Relaxed point defects in Ba2VN3 (Cmce)

Each is one defect in a periodic cell, named by the atoms that it adds and removes. Nearby atoms may have rearranged, and its site needn't be the most stable one. Unless it was free, the lattice is the bulk crystal's, which may come from another functional.

One interstitial N atom (Ba24N37V12, charge -2, atomic moments summing to 0.7 μB), loosely relaxed in r2SCAN:
73
Lattice="-8.8276 -5.7881 0 8.8276 -5.7881 0 0 0 12.9969" pbc="T T T"
N 3.03 -3.886 0.629
N 0.062 -9.585 0.673
N -2.909 -3.795 0.696
Ba 5.861 -3.965 0.932
Ba -5.864 -4.337 1.023
Ba 0.16 -3.893 1.035
N -4.864 -7.018 1.321
N 0.145 -6.877 1.739
N 5.737 -6.879 1.768
Ba 2.956 -6.339 1.918
Ba -2.579 -6.243 2.01
V 3.163 -2.664 1.961
V 0.079 -8.604 2.147
N 1.642 -1.681 2.089
Ba -0.452 -0.372 2.067
V -2.978 -2.831 2.173
N 1.503 -9.089 3.236
N -1.417 -9.01 3.18
N -4.412 -3.36 3.232
N -1.507 -3.158 3.25
N 4.433 -3.216 3.345
N 1.434 -3.609 3.502
V -2.89 -8.659 4.299
V 2.97 -8.719 4.303
V 0.013 -2.937 4.367
Ba -5.934 -6.546 4.468
Ba 0.146 -6.399 4.603
N 3.013 -6.986 4.747
Ba 5.842 -6.507 4.671
N -2.839 -6.932 4.764
N 0.09 -1.168 4.8
Ba 0.03 -9.969 5.468
Ba -2.946 -4.222 5.48
Ba 3.036 -4.228 5.484
N -5.873 -3.939 5.758
N 5.979 -3.923 5.762
N -0.151 -3.927 5.86
N 0.083 -7.732 7.197
N 2.976 -1.974 7.179
N -2.963 -1.946 7.224
Ba -2.907 -7.44 7.453
Ba 2.971 -7.449 7.497
Ba 0.019 -1.66 7.483
N 0.062 -10.483 8.233
N 2.995 -4.724 8.247
N -2.984 -4.704 8.269
Ba -5.857 -5.209 8.358
Ba -0.011 -5.156 8.376
Ba 5.93 -5.169 8.373
V 0.056 -8.746 8.646
V 2.973 -2.978 8.635
V -2.952 -2.966 8.675
N -1.436 -8.364 9.648
N -4.396 -8.348 9.701
N 1.501 -8.347 9.748
N -1.47 -2.603 9.705
N 1.485 -2.614 9.675
N 4.432 -8.331 9.757
V -2.885 -8.729 10.732
V 2.968 -8.744 10.821
V 0.012 -2.944 10.764
Ba 0.034 -10.902 11.123
Ba 2.967 -5.162 11.092
Ba -2.924 -5.132 11.166
N -5.855 -4.698 11.215
N 5.952 -4.671 11.21
N 0.021 -4.661 11.261
Ba -5.858 -7.414 11.891
Ba 0.045 -7.372 11.971
Ba 5.893 -7.39 11.987
N -2.769 -7.704 12.133
N -0.023 -1.866 12.148
N 2.973 -7.75 12.276

One interstitial Ba atom (Ba25N36V12, charge +2), loosely relaxed in r2SCAN:
73
Lattice="-8.8276 -5.7881 0 8.8276 -5.7881 0 0 0 12.9969" pbc="T T T"
N -0.01 -9.688 0.67
Ba -5.921 -4.072 0.799
N -3.049 -3.998 0.823
N 2.975 -3.837 0.808
Ba 5.856 -4.213 1.011
Ba 0.119 -4.119 1.011
Ba -2.221 -6.637 1.365
N 0.323 -6.988 1.682
N 6.097 -6.955 1.697
N -6.058 -6.842 1.673
Ba 2.985 -6.453 1.884
Ba 0.031 -0.609 1.913
V 0.124 -8.719 2.136
V -2.885 -2.865 2.185
V 2.912 -2.747 2.205
N 1.521 -9.266 3.208
N -1.426 -8.915 3.151
N -4.401 -8.674 3.237
Ba -4.395 -5.603 3.227
N -4.399 -2.936 3.236
N -1.488 -3.469 3.268
N 1.459 -3.132 3.314
V 2.916 -8.656 4.29
V -2.881 -8.537 4.263
V -0.085 -2.928 4.335
Ba 5.88 -6.461 4.593
Ba 0.005 -6.398 4.563
N 2.765 -6.956 4.774
N -2.736 -6.846 4.795
N -0.277 -1.197 4.791
Ba -6.562 -6.642 5.113
Ba -0.086 -9.911 5.46
Ba 3.006 -4.216 5.462
N -2.937 -9.627 5.66
Ba -2.87 -4.078 5.67
N -5.74 -3.999 5.652
N 0.051 -3.897 5.8
N -0.022 -7.793 7.189
N 2.896 -2.007 7.285
N -2.923 -1.95 7.28
Ba -2.911 -7.463 7.49
Ba 2.968 -7.472 7.472
Ba -0.054 -1.709 7.615
N 0.158 -10.551 8.156
N 3.038 -4.77 8.226
N -2.856 -4.699 8.288
Ba -5.834 -5.204 8.427
Ba 0.074 -5.247 8.402
Ba 5.884 -5.193 8.37
V 0.046 -8.827 8.614
V 2.964 -3.056 8.703
V -2.906 -2.966 8.727
N -1.442 -8.558 9.689
N -4.392 -8.406 9.736
N 4.435 -8.401 9.733
N 1.497 -8.333 9.662
N 1.487 -2.776 9.781
N -1.456 -2.547 9.802
V 2.946 -8.753 10.737
V -2.918 -8.84 10.768
V -0.004 -3.043 10.851
Ba -2.956 -5.202 11.042
Ba -0.03 -11.031 11.067
Ba 2.987 -5.191 11.103
N 5.838 -4.767 11.245
N -5.931 -4.697 11.179
N -0.122 -4.766 11.313
Ba 0.098 -7.496 11.852
Ba -5.876 -7.458 11.978
Ba 5.903 -7.476 11.995
N -2.854 -7.792 12.186
N 2.963 -7.736 12.185
N 0.062 -2.008 12.275

One interstitial Ba atom (Ba25N36V12, charge +1, atomic moments summing to 0.8 μB), loosely relaxed in r2SCAN:
73
Lattice="-8.8276 -5.7881 0 8.8276 -5.7881 0 0 0 12.9969" pbc="T T T"
N -0.007 -9.713 0.657
Ba -5.925 -4.063 0.821
N -3.053 -4.028 0.815
N 2.986 -3.852 0.802
Ba 5.859 -4.209 1.031
Ba 0.119 -4.123 1.041
Ba -2.237 -6.665 1.383
N 0.315 -6.978 1.649
N 6.078 -6.944 1.669
N -6.057 -6.832 1.656
Ba 2.982 -6.465 1.894
Ba 0.024 -0.625 1.916
V 0.122 -8.712 2.116
V -2.891 -2.862 2.166
V 2.916 -2.738 2.197
N 1.521 -9.206 3.213
N -1.419 -8.899 3.157
N -4.396 -8.648 3.234
Ba -4.405 -5.596 3.244
N -4.393 -2.928 3.238
N -1.481 -3.423 3.259
N 1.458 -3.11 3.314
V 2.928 -8.645 4.309
V -2.879 -8.532 4.275
V -0.081 -2.923 4.353
Ba 5.881 -6.469 4.574
Ba 0.015 -6.415 4.553
N 2.791 -6.938 4.8
N -2.731 -6.836 4.813
N -0.272 -1.19 4.819
Ba -6.545 -6.659 5.092
Ba -0.081 -9.912 5.429
Ba 3.008 -4.209 5.44
Ba -2.867 -4.067 5.648
N -5.737 -4.023 5.66
N 5.88 -3.857 5.67
N 0.047 -3.923 5.813
N -0.016 -7.79 7.185
N 2.898 -1.999 7.291
N -2.919 -1.947 7.282
Ba -2.916 -7.456 7.49
Ba 2.968 -7.468 7.482
Ba -0.056 -1.703 7.62
N 0.141 -10.555 8.149
N 3.024 -4.773 8.22
N -2.869 -4.704 8.279
Ba -5.832 -5.197 8.412
Ba 0.071 -5.248 8.397
Ba 5.884 -5.187 8.352
V 0.041 -8.832 8.608
V 2.959 -3.059 8.701
V -2.909 -2.973 8.724
N -1.447 -8.559 9.682
N -4.393 -8.427 9.735
N 1.496 -8.36 9.663
N 4.432 -8.411 9.733
N 1.485 -2.776 9.783
N -1.457 -2.577 9.803
V 2.945 -8.759 10.741
V -2.918 -8.845 10.768
V -0.002 -3.049 10.859
Ba -0.025 -11.034 11.075
Ba -2.947 -5.193 11.06
Ba 2.986 -5.186 11.12
N 5.846 -4.771 11.25
N -5.927 -4.702 11.189
N -0.106 -4.771 11.321
Ba 0.094 -7.493 11.848
Ba -5.874 -7.456 11.977
Ba 5.902 -7.475 11.985
N -2.857 -7.786 12.179
N 2.96 -7.732 12.183
N 0.055 -2.006 12.28

One interstitial V atom (Ba24N36V13, charge +5), loosely relaxed in r2SCAN:
73
Lattice="-8.8276 -5.7881 0 8.8276 -5.7881 0 0 0 12.9969" pbc="T T T"
N 3.217 -4.325 0.683
N 0.083 -9.609 0.836
N -2.96 -3.747 0.753
Ba -0.138 -4.123 0.897
Ba -5.87 -4.035 1.048
Ba -2.686 -9.784 1.187
N 5.211 -6.622 1.294
N -5.831 -7.09 1.635
N -0.205 -6.89 1.847
Ba 0.257 -0.636 1.845
Ba -3.014 -6.358 1.967
V 3.038 -2.988 2.127
V -3.078 -2.604 2.05
V 0.001 -8.604 2.299
Ba 2.412 -6.268 2.415
N -1.513 -2.672 3.015
N 1.515 -3.335 3.059
N -4.357 -3.167 3.21
N 1.51 -8.847 3.322
N 4.438 -3.188 3.272
N -1.4 -9.076 3.429
V 0.033 -2.773 4.145
V -2.903 -8.647 4.41
V 3.019 -8.625 4.378
Ba -5.775 -6.458 4.636
Ba 5.85 -6.36 4.589
N 0.296 -1.122 4.669
N -2.875 -6.916 4.822
Ba -0.146 -6.533 4.788
N 3.083 -6.934 4.905
Ba -2.895 -4.093 5.416
Ba 2.929 -4.125 5.485
N -0.089 -3.827 5.546
Ba 0.088 -9.99 5.574
N -5.841 -3.899 5.769
N 5.894 -3.871 5.847
N 5.893 -7.706 7.142
N -5.843 -7.678 7.219
N -0.088 -7.749 7.442
Ba 0.088 -1.587 7.414
Ba 2.931 -7.452 7.504
Ba -2.893 -7.483 7.571
N 3.083 -4.644 8.085
Ba -0.146 -5.042 8.198
N -2.877 -4.66 8.165
N 0.299 -10.455 8.318
Ba 5.851 -5.215 8.398
Ba -5.773 -5.121 8.352
V 3.018 -2.952 8.61
V -2.904 -2.93 8.579
V 0.037 -8.805 8.842
N -1.4 -2.503 9.559
N 4.438 -8.389 9.719
N 1.511 -2.73 9.668
N -4.356 -8.409 9.775
N 1.516 -8.242 9.93
N -1.51 -8.906 9.971
Ba 2.409 -5.312 10.57
V 0.002 -2.972 10.691
V -3.076 -8.973 10.933
V 3.038 -8.588 10.864
Ba -3.013 -5.217 11.021
Ba 0.259 -10.941 11.142
N -0.204 -4.686 11.143
N -5.831 -4.487 11.352
N 5.209 -4.954 11.69
Ba -2.684 -1.791 11.8
Ba -5.869 -7.543 11.939
Ba -0.138 -7.453 12.092
N -2.961 -7.83 12.231
N 0.082 -1.967 12.154
N 3.215 -7.251 12.306
V 4.155 -5.787 12.99

One interstitial V atom (Ba24N36V13, charge +4, atomic moments summing to 0.9 μB), loosely relaxed in r2SCAN:
73
Lattice="-8.8276 -5.7881 0 8.8276 -5.7881 0 0 0 12.9969" pbc="T T T"
N 3.226 -4.261 0.71
N -2.965 -3.757 0.746
N 0.079 -9.611 0.828
Ba -0.142 -4.125 0.91
Ba -5.871 -4.022 1.035
Ba 6.13 -4.024 1.179
N 5.204 -6.675 1.349
N -5.844 -7.073 1.648
N -0.198 -6.89 1.842
Ba 0.249 -0.641 1.852
Ba -3.019 -6.36 1.952
V 3.032 -2.981 2.129
V -3.086 -2.617 2.054
V -0.001 -8.606 2.291
Ba 2.435 -6.272 2.401
N -1.51 -2.697 3.035
N 1.504 -3.356 3.073
N -4.362 -3.219 3.231
N 1.508 -8.849 3.317
N 4.443 -3.184 3.276
N -1.401 -9.081 3.418
V 0.036 -2.781 4.155
V -2.901 -8.646 4.404
V 3.02 -8.637 4.376
Ba -5.777 -6.453 4.628
Ba 5.853 -6.369 4.575
N 0.294 -1.121 4.672
N -2.868 -6.913 4.814
Ba -0.14 -6.525 4.777
N 3.092 -6.937 4.894
Ba -2.887 -4.098 5.415
Ba 2.933 -4.123 5.488
Ba 0.09 -9.99 5.573
N -0.083 -3.831 5.568
N -5.845 -3.903 5.777
N 5.896 -3.872 5.841
N 5.896 -7.705 7.148
N -5.846 -7.674 7.211
N -0.082 -7.745 7.419
Ba 0.091 -1.588 7.415
Ba 2.935 -7.454 7.501
Ba -2.885 -7.479 7.572
N 3.092 -4.64 8.096
Ba -0.139 -5.051 8.21
N -2.868 -4.664 8.174
N 0.295 -10.456 8.314
Ba 5.854 -5.208 8.412
Ba -5.775 -5.125 8.359
V -2.901 -2.931 8.585
V 3.02 -2.94 8.614
V 0.038 -8.796 8.83
N -1.4 -2.498 9.571
N 4.444 -8.393 9.715
N 1.509 -2.728 9.673
N -4.36 -8.357 9.755
N 1.505 -8.221 9.915
N -1.507 -8.879 9.952
Ba 2.435 -5.307 10.586
V 0.001 -2.971 10.699
V -3.084 -8.959 10.931
V 3.032 -8.596 10.86
Ba -3.017 -5.216 11.034
Ba 0.25 -10.935 11.135
N -0.198 -4.687 11.149
N -5.845 -4.505 11.34
N 5.204 -4.9 11.636
Ba 6.132 -7.549 11.808
Ba -5.87 -7.556 11.953
Ba -0.141 -7.452 12.078
N -2.965 -7.819 12.239
N 0.079 -1.965 12.161
N 3.224 -7.315 12.28
V 4.144 -5.788 12.992

N in place of one Ba atom (Ba23N37V12, charge +1), loosely relaxed in r2SCAN:
72
Lattice="-8.8276 -5.7881 0 8.8276 -5.7881 0 0 0 12.9969" pbc="T T T"
N 0.014 -10.854 0.379
N -2.975 -3.885 0.765
N 2.984 -3.884 0.764
N 0.007 -9.9 1.027
Ba -5.832 -4.255 1.03
Ba 5.845 -4.258 1.025
Ba 0.003 -3.918 1.04
N 0.002 -6.882 1.69
N -5.595 -6.948 1.769
N 5.6 -6.947 1.77
Ba -2.917 -6.417 1.941
Ba 2.923 -6.415 1.944
V -3.01 -2.858 2.211
V 3.017 -2.86 2.212
V 0.002 -8.477 2.337
N -1.446 -8.807 3.307
N 1.45 -8.805 3.307
N -4.46 -3.34 3.292
N 4.467 -3.343 3.291
N -1.537 -3.151 3.313
N 1.544 -3.152 3.313
V 0.002 -2.778 4.297
V -2.98 -8.607 4.387
V 2.985 -8.605 4.385
Ba -6.025 -6.4 4.501
Ba 6.036 -6.402 4.504
Ba -0.001 -6.331 4.742
N -3.013 -6.894 4.812
N 3.021 -6.892 4.812
N 0.005 -1.105 4.852
Ba -0.001 -9.944 5.479
Ba -2.959 -4.152 5.525
Ba 2.96 -4.151 5.527
N 0.002 -3.844 5.744
N -2.898 -9.64 5.807
N 2.898 -9.64 5.805
N 0.004 -7.68 7.221
N -5.838 -7.739 7.268
N 5.846 -7.74 7.271
Ba 0.001 -1.698 7.465
Ba -2.958 -7.41 7.555
Ba 2.962 -7.416 7.554
N -0.01 -10.465 8.145
Ba -5.853 -5.174 8.344
Ba 5.863 -5.176 8.346
N -2.973 -4.697 8.285
N 2.954 -4.698 8.287
Ba 0.002 -5.151 8.369
V -0.002 -8.746 8.638
V -2.961 -2.964 8.715
V 2.96 -2.963 8.712
N -1.46 -8.402 9.727
N 1.461 -8.42 9.727
N -1.468 -2.606 9.734
N 1.472 -2.582 9.734
N -4.399 -8.416 9.824
N 4.401 -8.4 9.826
Ba 0.006 -11.25 10.727
V -2.895 -8.805 10.84
V 2.901 -8.805 10.84
V 0.005 -3.052 10.763
Ba -2.984 -5.215 11.121
Ba 2.994 -5.218 11.125
N 0.015 -4.792 11.22
N -5.922 -4.755 11.265
N 5.941 -4.756 11.263
Ba 0.003 -7.374 11.88
Ba -5.912 -7.463 12.047
Ba 5.924 -7.463 12.047
N -0.002 -2.052 12.166
N -2.826 -7.822 12.308
N 2.823 -7.822 12.309

N in place of one Ba atom (Ba23N37V12, charge -1), loosely relaxed in r2SCAN:
72
Lattice="-8.8276 -5.7881 0 8.8276 -5.7881 0 0 0 12.9969" pbc="T T T"
N 0.616 -9.67 0.542
N -0.608 -9.709 0.566
N -2.912 -3.924 0.772
N 2.917 -3.919 0.774
Ba 0.002 -3.891 1.026
Ba -5.72 -4.316 1.063
Ba 5.72 -4.316 1.073
N -5.594 -6.999 1.769
N -0.004 -6.961 1.75
N 5.585 -7.006 1.775
Ba -2.884 -6.505 1.932
Ba 2.882 -6.497 1.932
V 0.005 -8.628 2.177
V -2.991 -2.906 2.233
V 2.99 -2.898 2.234
N -1.449 -8.997 3.289
N 1.455 -8.989 3.284
N -4.43 -3.4 3.307
N 4.432 -3.375 3.309
N -1.519 -3.183 3.338
N 1.518 -3.19 3.337
V 0.001 -2.827 4.347
V -2.934 -8.671 4.354
V 2.946 -8.674 4.353
Ba -6.019 -6.432 4.494
Ba 6.028 -6.432 4.497
Ba -0.003 -6.463 4.656
N -2.961 -6.938 4.777
N 2.988 -6.942 4.771
N 0.007 -1.15 4.902
Ba 0.004 -9.99 5.469
Ba -2.951 -4.201 5.51
Ba 2.957 -4.203 5.506
N -2.89 -9.676 5.812
N 2.894 -9.677 5.811
N 0.002 -3.908 5.789
N 0.002 -7.729 7.243
N -2.963 -1.962 7.247
N 2.97 -1.962 7.247
Ba -2.944 -7.442 7.525
Ba 2.954 -7.443 7.52
Ba 0.003 -1.667 7.513
N 0.003 -10.494 8.262
N -2.985 -4.709 8.284
N 2.987 -4.709 8.282
Ba -5.9 -5.196 8.389
Ba 0.005 -5.154 8.362
Ba 5.909 -5.198 8.389
V 0.002 -8.765 8.688
V -2.967 -2.968 8.696
V 2.973 -2.969 8.695
N -1.478 -2.593 9.719
N 1.484 -2.595 9.719
N -1.461 -8.393 9.772
N 1.467 -8.389 9.768
N -4.405 -8.329 9.796
N 4.41 -8.325 9.793
V -2.939 -8.784 10.845
V 2.945 -8.782 10.84
V 0.002 -2.986 10.757
Ba 0.007 -11.018 11.085
Ba -2.975 -5.199 11.095
Ba 2.983 -5.201 11.096
N -5.807 -4.735 11.226
N 0.001 -4.714 11.239
N 5.814 -4.736 11.229
Ba 0.005 -7.281 11.877
Ba -5.912 -7.473 12.046
Ba 5.917 -7.473 12.046
N 0.002 -1.955 12.155
N -2.878 -7.782 12.303
N 2.889 -7.779 12.298

N in place of one Ba atom (Ba23N37V12, charge -3), loosely relaxed in r2SCAN:
72
Lattice="-8.8276 -5.7881 0 8.8276 -5.7881 0 0 0 12.9969" pbc="T T T"
N -2.924 -3.839 0.741
N 2.914 -3.839 0.738
N -0.007 -9.634 0.924
Ba -0.003 -3.769 0.883
Ba -6.037 -4.263 1.122
Ba 6.027 -4.257 1.121
N -5.537 -6.948 1.805
N 5.539 -6.948 1.816
N 0.005 -6.886 1.91
Ba -2.845 -6.373 1.953
Ba 2.846 -6.373 1.956
V -3.043 -2.863 2.221
V 3.041 -2.859 2.217
V 0 -8.617 2.342
N -4.463 -3.415 3.309
N 4.465 -3.408 3.306
N -1.541 -3.14 3.295
N 1.542 -3.135 3.291
N -1.479 -8.965 3.402
N 1.48 -8.97 3.402
V 0.003 -2.757 4.269
V -2.968 -8.612 4.408
V 2.973 -8.617 4.407
Ba -5.994 -6.34 4.497
Ba 6.004 -6.336 4.498
Ba -0.001 -6.378 4.67
N -3.012 -6.865 4.798
N 3.019 -6.871 4.797
N 0.002 -1.074 4.811
Ba 0.003 -9.917 5.534
Ba -2.916 -4.118 5.548
Ba 2.932 -4.12 5.538
N 0.013 -3.805 5.728
N -2.913 -9.597 5.882
N 2.928 -9.603 5.883
N -5.806 -7.647 7.206
N 5.788 -7.644 7.21
N -0.009 -7.648 7.29
Ba 0.012 -1.575 7.413
Ba 2.964 -7.354 7.563
Ba -2.933 -7.342 7.566
N 0.044 -10.416 8.246
N 2.821 -4.562 8.356
N -2.7 -4.534 8.367
Ba -5.978 -5.13 8.488
Ba 0.04 -5.068 8.499
Ba 5.989 -5.134 8.498
V 0.009 -8.701 8.723
V -2.909 -2.783 8.714
V 2.945 -2.804 8.703
N 1.515 -2.143 9.662
N -1.535 -1.98 9.665
N -1.501 -8.433 9.768
N 1.508 -8.367 9.767
N 4.425 -8.326 9.802
N -4.412 -8.249 9.796
V -0.027 -2.449 10.702
V -2.975 -8.716 10.877
V 2.961 -8.718 10.875
N -0.075 -4.133 11.052
Ba -2.847 -5.121 11.175
Ba 2.826 -5.113 11.185
Ba -0.014 -10.778 11.252
N -5.868 -4.655 11.325
N 5.783 -4.65 11.329
N -0.034 -5.383 11.428
Ba -5.842 -7.349 12.063
Ba 5.818 -7.349 12.074
Ba -0.001 -7.634 12.175
N 0.039 -1.571 12.206
N -2.921 -7.705 12.321
N 2.94 -7.699 12.318

N in place of one Ba atom (Ba23N37V12, charge -5), loosely relaxed in r2SCAN:
72
Lattice="-8.8276 -5.7881 0 8.8276 -5.7881 0 0 0 12.9969" pbc="T T T"
N -2.943 -3.841 0.628
N -0.043 -9.389 0.667
N 2.882 -3.878 0.709
Ba 6.043 -4.266 1.043
Ba 0.005 -3.86 1.044
Ba -6.245 -4.436 1.159
N 5.32 -6.915 1.556
N -5.348 -7.013 1.691
N -0.063 -6.718 1.707
Ba 2.788 -6.392 1.9
Ba -2.834 -6.306 1.926
V -0.03 -8.445 2.144
V -3.118 -2.778 2.053
V 3.095 -2.874 2.184
N -8.335 -6.042 2.894
N -1.532 -2.657 2.927
N -1.502 -8.856 3.205
N 1.492 -8.732 3.185
N -4.435 -3.483 3.246
N 4.464 -3.565 3.286
N 1.603 -2.847 3.254
V 0.032 -1.725 3.587
V -2.968 -8.657 4.305
V 2.984 -8.64 4.293
Ba -5.717 -6.294 4.433
Ba 5.75 -6.279 4.385
N -3.075 -6.916 4.727
N 3.123 -6.921 4.773
Ba 0.003 -6.654 4.774
Ba 0.004 -10.206 5.224
N -0.495 -1.246 5.201
Ba -2.359 -3.878 5.434
Ba 2.612 -4.116 5.49
N 2.78 -9.659 5.73
N -2.799 -9.649 5.762
N 0.065 -4.603 6.243
N -0.007 -7.946 7.199
N -3.029 -1.991 7.287
N 2.914 -1.99 7.262
Ba -2.912 -7.419 7.446
Ba 2.961 -7.449 7.473
Ba 0.029 -1.84 7.556
N -3.025 -4.762 8.244
N 0.068 -10.65 8.324
Ba -5.892 -5.21 8.348
Ba 5.986 -5.219 8.284
N 3.208 -4.755 8.28
Ba 0.009 -5.418 8.542
V 0.019 -8.901 8.657
V -2.996 -3.045 8.696
V 3.029 -3.034 8.698
N -1.463 -8.466 9.706
N 1.468 -8.39 9.712
N -1.5 -2.695 9.738
N 4.383 -8.473 9.802
N -4.385 -8.264 9.762
N 1.546 -2.844 9.781
V -2.929 -8.768 10.795
V 2.878 -8.811 10.839
V -0.007 -3.042 10.789
Ba 2.963 -5.195 11.131
Ba -0.019 -10.961 11.224
Ba -2.988 -5.168 11.151
N 5.823 -4.721 11.219
N -6.011 -4.766 11.273
N -0.094 -4.7 11.412
Ba -0.02 -7.354 11.948
Ba 5.839 -7.436 11.937
Ba -5.869 -7.462 12.021
N 0.026 -1.911 12.112
N -2.864 -7.756 12.232
N 2.839 -7.762 12.244

N in place of one Ba atom (Ba23N37V12, charge -2, atomic moments summing to 0.6 μB), loosely relaxed in r2SCAN:
72
Lattice="-8.8276 -5.7881 0 8.8276 -5.7881 0 0 0 12.9969" pbc="T T T"
N 0.663 -9.591 0.539
N -0.652 -9.625 0.558
N -2.885 -3.922 0.768
N 2.892 -3.921 0.768
Ba 0.001 -3.901 1.044
Ba -5.761 -4.316 1.068
Ba 5.765 -4.316 1.071
N -5.592 -7.001 1.761
N 5.587 -7.005 1.764
N -0.002 -6.935 1.789
Ba -2.885 -6.51 1.911
Ba 2.884 -6.507 1.91
V 0.006 -8.633 2.152
V -2.99 -2.904 2.222
V 2.992 -2.9 2.221
N -1.456 -8.991 3.3
N 1.463 -8.985 3.297
N -4.422 -3.406 3.3
N 4.427 -3.389 3.3
N -1.517 -3.156 3.336
N 1.52 -3.16 3.334
V -2.937 -8.678 4.347
V 2.95 -8.681 4.346
V 0.003 -2.819 4.348
Ba -6.025 -6.436 4.493
Ba 6.031 -6.434 4.493
Ba -0.001 -6.49 4.641
N -2.973 -6.937 4.765
N 2.998 -6.941 4.762
N 0.005 -1.142 4.906
Ba 0.003 -9.981 5.465
Ba -2.951 -4.208 5.498
Ba 2.958 -4.207 5.495
N -5.928 -3.896 5.809
N 0.003 -3.914 5.778
N 5.934 -3.896 5.809
N -2.946 -1.97 7.236
N 2.952 -1.971 7.234
N 0.002 -7.736 7.255
Ba -2.951 -7.455 7.51
Ba 2.958 -7.455 7.51
Ba 0.003 -1.671 7.528
N 0.002 -10.498 8.284
N -2.982 -4.723 8.268
N 2.983 -4.724 8.266
Ba -5.906 -5.201 8.398
Ba 0.004 -5.16 8.368
Ba 5.912 -5.2 8.398
V 0.003 -8.767 8.706
V -2.958 -2.98 8.684
V 2.962 -2.981 8.682
N -1.476 -2.636 9.724
N 1.481 -2.634 9.722
N -1.472 -8.394 9.775
N 1.475 -8.391 9.775
N -4.416 -8.34 9.76
N 4.42 -8.336 9.761
V -2.968 -8.769 10.835
V 2.972 -8.767 10.835
V 0.004 -2.999 10.781
Ba -2.951 -5.2 11.108
Ba 2.958 -5.201 11.107
Ba 0.003 -10.961 11.222
N -5.781 -4.724 11.233
N 5.785 -4.725 11.234
N 0.004 -4.725 11.267
Ba -5.912 -7.461 12.038
Ba 5.918 -7.461 12.04
Ba -0.001 -7.371 11.954
N 0.003 -1.959 12.17
N -2.982 -7.747 12.269
N 2.988 -7.746 12.268

N in place of one Ba atom (Ba23N37V12, charge -4, atomic moments summing to 0.7 μB), loosely relaxed in r2SCAN:
72
Lattice="-8.8276 -5.7881 0 8.8276 -5.7881 0 0 0 12.9969" pbc="T T T"
N -2.95 -3.866 0.634
N -0.031 -9.396 0.677
N 2.899 -3.891 0.707
Ba 0.004 -3.877 1.045
Ba -6.227 -4.408 1.135
Ba 6.08 -4.285 1.051
N 5.357 -6.936 1.588
N -5.38 -7.008 1.689
N -0.046 -6.725 1.727
Ba 2.804 -6.397 1.882
Ba -2.833 -6.332 1.898
V -0.021 -8.454 2.15
V -3.118 -2.813 2.066
V 3.094 -2.879 2.173
N 0.38 -0.323 2.869
N -1.555 -2.764 2.995
N -1.483 -8.84 3.231
N 1.481 -8.751 3.217
N -4.464 -3.476 3.242
N 4.49 -3.522 3.269
N 1.613 -2.896 3.261
V 0.023 -1.808 3.593
V -2.956 -8.632 4.309
V 2.975 -8.628 4.303
Ba -5.769 -6.313 4.422
Ba 5.795 -6.294 4.378
N -3.069 -6.887 4.737
Ba 0.011 -6.612 4.724
N 3.117 -6.901 4.773
Ba 0.01 -10.212 5.225
N -0.405 -1.299 5.22
Ba -2.576 -3.929 5.434
Ba 2.76 -4.077 5.476
N 2.819 -9.66 5.738
N -2.822 -9.644 5.759
N 0.04 -4.417 6.253
N -0.004 -7.865 7.185
N -3.025 -1.989 7.287
N 2.934 -1.983 7.273
Ba 2.971 -7.462 7.489
Ba -2.938 -7.433 7.465
Ba 0.036 -1.779 7.605
N -3.016 -4.76 8.222
N 0.049 -10.592 8.288
Ba -5.901 -5.188 8.327
Ba 5.977 -5.202 8.29
N 3.173 -4.754 8.26
Ba -0.01 -5.344 8.519
V 0.013 -8.849 8.643
V -2.989 -3.045 8.694
V 3.016 -3.034 8.699
N -1.465 -8.435 9.7
N 1.467 -8.382 9.71
N -1.496 -2.706 9.735
N 4.389 -8.476 9.797
N -4.391 -8.301 9.77
N 1.529 -2.833 9.771
V -2.923 -8.776 10.799
V 2.884 -8.813 10.833
V -0.008 -3.047 10.79
Ba 2.979 -5.181 11.142
Ba -0.021 -10.947 11.228
Ba -3.002 -5.177 11.152
N 5.855 -4.73 11.22
N -6.009 -4.767 11.263
N -0.079 -4.73 11.368
Ba -5.88 -7.491 12.018
Ba 5.857 -7.46 11.96
Ba -0.015 -7.377 11.955
N 0.019 -1.931 12.116
N -2.87 -7.765 12.236
N 2.857 -7.768 12.241
